Relaxed crystal structures

PtAg3 (P63/mmc), relaxed in r2SCAN:
{"group": "P6_3/mmc", "cell": {"a": 5.719, "c": 4.709}, "sites": [["Ag", "6h", 0.832, 0.664, 0.25], ["Pt", "2c", "1/3", "2/3", 0.25]]}

Pd3Tl (P63/mmc), relaxed in r2SCAN:
{"group": "P6_3/mmc", "cell": {"a": 5.763, "c": 4.618}, "sites": [["Pd", "6h", 0.8362, 0.6724, 0.25], ["Tl", "2c", "1/3", "2/3", 0.25]]}

Pd3Hg (P63/mmc), relaxed in r2SCAN:
{"group": "P6_3/mmc", "cell": {"a": 5.654, "c": 4.671}, "sites": [["Pd", "6h", 0.8349, 0.6698, 0.25], ["Hg", "2c", "1/3", "2/3", 0.25]]}

Pd3Hg (Cmmm), relaxed in r2SCAN:
{"group": "Cmmm", "cell": {"a": 7.638, "b": 5.72, "c": 2.959}, "sites": [["Hg", "2a", 0, 0, 0], ["Pd", "2b", 0.5, 0, 0], ["Pd", "4f", 0.25, 0.25, 0.5]]}

Pd3Cd (P63/mmc), relaxed in r2SCAN:
{"group": "P6_3/mmc", "cell": {"a": 5.641, "c": 4.621}, "sites": [["Pd", "6h", 0.8344, 0.6688, 0.25], ["Cd", "2c", "1/3", "2/3", 0.25]]}

Pt3Tl (P63/mmc), relaxed in r2SCAN:
{"group": "P6_3/mmc", "cell": {"a": 5.799, "c": 4.635}, "sites": [["Pt", "6h", 0.8386, 0.6772, 0.25], ["Tl", "2c", "1/3", "2/3", 0.25]]}

Pd3Au (P63/mmc), relaxed in r2SCAN:
{"group": "P6_3/mmc", "cell": {"a": 5.566, "c": 4.657}, "sites": [["Pd", "6h", 0.8346, 0.6692, 0.25], ["Au", "2c", "1/3", "2/3", 0.25]]}

Pd3Hg (I4/mmm), relaxed in r2SCAN:
{"group": "I4/mmm", "cell": {"a": 4.017, "c": 7.989}, "sites": [["Pd", "2a", 0, 0, 0], ["Pd", "4d", 0, 0.5, 0.25], ["Hg", "2b", 0, 0, 0.5]]}

Pd3Hg (I4/mmm), relaxed in r2SCAN:
{"group": "I4/mmm", "cell": {"a": 3.977, "c": 16.303}, "sites": [["Pd", "4c", 0, 0.5, 0], ["Pd", "4d", 0, 0.5, 0.25], ["Pd", "4e", 0, 0, 0.1258], ["Hg", "4e", 0, 0, 0.3753]]}
